Relaxed structures: Fm-3m SrSe(100) on Fm-3m Mg2Ge(110)

6 cells of SrSe(100) on 4 of Mg2Ge(110), with [001] along [001]; the film is strained by +1.5% and −4.3% in the plane and +0.7% along its normal. The learned potential PET-MAD placed the film on the substrate, for up to three pairs of terminations. DFT then relaxed up to 6 Å on each side of the interface, with the rest of the substrate held and the rest of the film rigid, and the same atoms of each slab alone.

The interface (40 Ge, 80 Mg, 36 Se and 36 Sr atoms), relaxed in r2SCAN+rVV10:
192
Lattice="0 6.3425 0 -17.9393 0 0 0 0 53.76" pbc="T T F"
Ge -15.696 3.172 7.392
Ge -11.211 3.172 7.392
Ge -6.726 3.172 7.392
Ge -2.241 3.172 7.392
Mg -13.454 1.714 7.484
Mg -8.969 1.714 7.484
Mg -4.484 1.714 7.484
Mg 0.001 1.714 7.484
Mg -13.454 4.628 7.487
Mg -8.969 4.628 7.487
Mg -4.484 4.628 7.487
Mg 0.001 4.628 7.487
Ge -13.454 0 9.607
Ge -8.97 0 9.607
Ge -4.485 0 9.607
Ge 0 0 9.607
Mg -15.696 1.612 9.639
Mg -11.212 1.612 9.639
Mg -6.727 1.612 9.639
Mg -2.242 1.612 9.639
Mg -15.695 4.731 9.638
Mg -11.211 4.731 9.638
Mg -6.726 4.731 9.638
Mg -2.241 4.731 9.638
Mg -13.454 1.586 11.905
Mg -8.97 1.586 11.905
Mg -4.485 1.586 11.905
Mg 0 1.586 11.905
Ge -15.697 3.171 11.905
Ge -11.212 3.171 11.905
Ge -6.727 3.171 11.905
Ge -2.242 3.171 11.905
Mg -13.454 4.757 11.905
Mg -8.97 4.757 11.905
Mg -4.485 4.757 11.905
Mg 0 4.757 11.905
Ge -13.454 0 14.147
Ge -8.97 0 14.147
Ge -4.485 0 14.147
Ge 0 0 14.147
Mg -15.697 1.586 14.147
Mg -11.212 1.586 14.147
Mg -6.727 1.586 14.147
Mg -2.242 1.586 14.147
Mg -15.697 4.757 14.147
Mg -11.212 4.757 14.147
Mg -6.727 4.757 14.147
Mg -2.242 4.757 14.147
Mg -13.454 1.586 16.39
Mg -8.97 1.586 16.39
Mg -4.485 1.586 16.39
Mg 0 1.586 16.39
Ge -15.697 3.171 16.39
Ge -11.212 3.171 16.39
Ge -6.727 3.171 16.39
Ge -2.242 3.171 16.39
Mg -13.454 4.757 16.39
Mg -8.97 4.757 16.39
Mg -4.485 4.757 16.39
Mg 0 4.757 16.39
Ge -13.454 0 18.632
Ge -8.97 0 18.632
Ge -4.485 0 18.632
Ge 0 0 18.632
Mg -15.697 1.586 18.632
Mg -11.212 1.586 18.632
Mg -6.727 1.586 18.632
Mg -2.242 1.586 18.632
Mg -15.697 4.757 18.632
Mg -11.212 4.757 18.632
Mg -6.727 4.757 18.632
Mg -2.242 4.757 18.632
Mg -13.454 1.586 20.875
Mg -8.97 1.586 20.875
Mg -4.485 1.586 20.875
Mg 0 1.586 20.875
Ge -15.697 3.171 20.875
Ge -11.212 3.171 20.875
Ge -6.727 3.171 20.875
Ge -2.242 3.171 20.875
Mg -13.454 4.757 20.875
Mg -8.97 4.757 20.875
Mg -4.485 4.757 20.875
Mg 0 4.757 20.875
Ge -8.97 0.029 23.086
Ge -4.485 -0.001 23.09
Mg -15.678 1.551 23.12
Mg -11.199 1.602 23.122
Mg -6.742 1.604 23.122
Mg -2.263 1.552 23.121
Mg -15.712 4.737 23.123
Mg -2.229 4.737 23.123
Mg -11.232 4.788 23.12
Mg -6.708 4.789 23.12
Ge -13.455 6.34 23.09
Ge -0.001 6.311 23.087
Mg -0.001 1.517 25.284
Mg -8.972 4.821 25.283
Mg -13.38 1.562 25.363
Mg -8.971 1.641 25.422
Mg -4.562 1.566 25.364
Ge -15.693 3.129 25.421
Ge -2.249 3.132 25.422
Ge -11.219 3.206 25.42
Ge -6.724 3.208 25.42
Mg 0 4.697 25.423
Mg -13.531 4.772 25.363
Mg -4.41 4.776 25.364
Mg -15.761 1.217 27.215
Mg -2.179 1.22 27.218
Mg -11.149 5.115 27.219
Mg -6.792 5.12 27.215
Ge -4.487 0.001 27.594
Ge -8.972 0.202 27.633
Ge -0.002 6.136 27.635
Ge -13.457 6.336 27.593
Mg -11.349 1.659 27.878
Mg -6.6 1.662 27.879
Mg -15.569 4.674 27.878
Mg -2.378 4.678 27.877
Se -11.933 1.787 30.603
Se -6.029 1.786 30.605
Se -14.999 4.547 30.604
Se -2.963 4.548 30.602
Sr -14.97 1.431 30.675
Sr -2.995 1.432 30.675
Sr -11.965 4.902 30.677
Sr -6 4.901 30.676
Sr -8.981 1.515 30.765
Sr -0.011 4.82 30.765
Se -0.013 1.678 30.88
Se -8.983 4.657 30.88
Se -14.937 1.522 33.803
Se -3.029 1.521 33.803
Sr -11.959 1.634 33.815
Sr -6.006 1.632 33.816
Sr -14.976 4.697 33.816
Sr -2.99 4.696 33.815
Se -11.999 4.808 33.804
Se -5.967 4.807 33.803
Se -8.983 1.556 33.878
Sr -0.013 1.591 33.864
Sr -8.983 4.739 33.863
Se -0.013 4.773 33.878
Sr -14.963 1.578 36.965
Se -11.973 1.578 36.965
Sr -8.984 1.578 36.965
Se -5.994 1.578 36.965
Sr -3.004 1.578 36.965
Se -0.014 1.578 36.965
Se -14.963 4.749 36.965
Sr -11.973 4.749 36.965
Se -8.984 4.749 36.965
Sr -5.994 4.749 36.965
Se -3.004 4.749 36.965
Sr -0.014 4.749 36.965
Se -14.963 1.578 40.112
Sr -11.973 1.578 40.112
Se -8.984 1.578 40.112
Sr -5.994 1.578 40.112
Se -3.004 1.578 40.112
Sr -0.014 1.578 40.112
Sr -14.963 4.749 40.112
Se -11.973 4.749 40.112
Sr -8.984 4.749 40.112
Se -5.994 4.749 40.112
Sr -3.004 4.749 40.112
Se -0.014 4.749 40.112
Se -11.97 1.581 43.233
Se -5.991 1.581 43.233
Se -0.011 1.581 43.233
Se -14.96 4.752 43.233
Se -8.98 4.752 43.233
Se -3.001 4.752 43.233
Sr -14.96 1.584 43.259
Sr -8.981 1.584 43.259
Sr -3.001 1.584 43.259
Sr -11.97 4.755 43.259
Sr -5.991 4.755 43.259
Sr -0.011 4.755 43.259
Sr -11.971 1.583 46.309
Sr -5.991 1.583 46.309
Sr -0.011 1.583 46.309
Sr -14.961 4.754 46.309
Sr -8.981 4.754 46.309
Sr -3.001 4.754 46.309
Se -14.96 1.583 46.396
Se -8.981 1.583 46.396
Se -3.001 1.583 46.396
Se -11.971 4.755 46.396
Se -5.991 4.755 46.396
Se -0.011 4.755 46.396

The strained slab of Fm-3m SrSe(100) alone (36 Se and 36 Sr atoms), relaxed in r2SCAN+rVV10:
72
Lattice="0 6.3425 0 -17.9393 0 0 0 0 28.8" pbc="T T F"
Se -11.975 1.575 6.543
Se -5.995 1.575 6.543
Se -0.016 1.575 6.543
Se -14.965 4.747 6.543
Se -8.985 4.747 6.543
Se -3.006 4.747 6.543
Sr -14.965 1.574 6.63
Sr -8.986 1.574 6.63
Sr -3.006 1.574 6.63
Sr -11.976 4.745 6.63
Sr -5.996 4.745 6.63
Sr -0.016 4.745 6.63
Se -14.966 1.573 9.706
Sr -11.976 1.572 9.679
Se -8.987 1.573 9.706
Sr -5.996 1.572 9.679
Se -3.007 1.573 9.706
Sr -0.017 1.572 9.679
Sr -14.966 4.744 9.679
Se -11.976 4.744 9.706
Sr -8.986 4.744 9.679
Se -5.997 4.744 9.706
Sr -3.006 4.744 9.679
Se -0.017 4.744 9.706
Sr -14.967 1.57 12.826
Se -11.977 1.57 12.826
Sr -8.987 1.57 12.826
Se -5.997 1.57 12.826
Sr -3.007 1.57 12.826
Se -0.017 1.57 12.826
Se -14.967 4.741 12.826
Sr -11.977 4.741 12.826
Se -8.987 4.741 12.826
Sr -5.997 4.741 12.826
Se -3.007 4.741 12.826
Sr -0.017 4.741 12.826
Se -14.967 1.57 15.973
Sr -11.977 1.57 15.973
Se -8.987 1.57 15.973
Sr -5.997 1.57 15.973
Se -3.007 1.57 15.973
Sr -0.017 1.57 15.973
Sr -14.967 4.741 15.973
Se -11.977 4.741 15.973
Sr -8.987 4.741 15.973
Se -5.997 4.741 15.973
Sr -3.007 4.741 15.973
Se -0.017 4.741 15.973
Sr -14.964 1.576 19.12
Se -11.974 1.573 19.094
Sr -8.984 1.576 19.12
Se -5.994 1.573 19.094
Sr -3.004 1.576 19.12
Se -0.014 1.573 19.094
Se -14.964 4.744 19.094
Sr -11.974 4.747 19.12
Se -8.984 4.744 19.094
Sr -5.994 4.747 19.12
Se -3.004 4.744 19.094
Sr -0.014 4.747 19.12
Sr -11.974 1.575 22.17
Sr -5.995 1.575 22.17
Sr -0.015 1.575 22.17
Sr -14.964 4.746 22.17
Sr -8.985 4.746 22.17
Sr -3.005 4.746 22.17
Se -14.964 1.575 22.257
Se -8.984 1.575 22.257
Se -3.004 1.575 22.257
Se -11.974 4.747 22.257
Se -5.994 4.747 22.257
Se -0.015 4.747 22.257
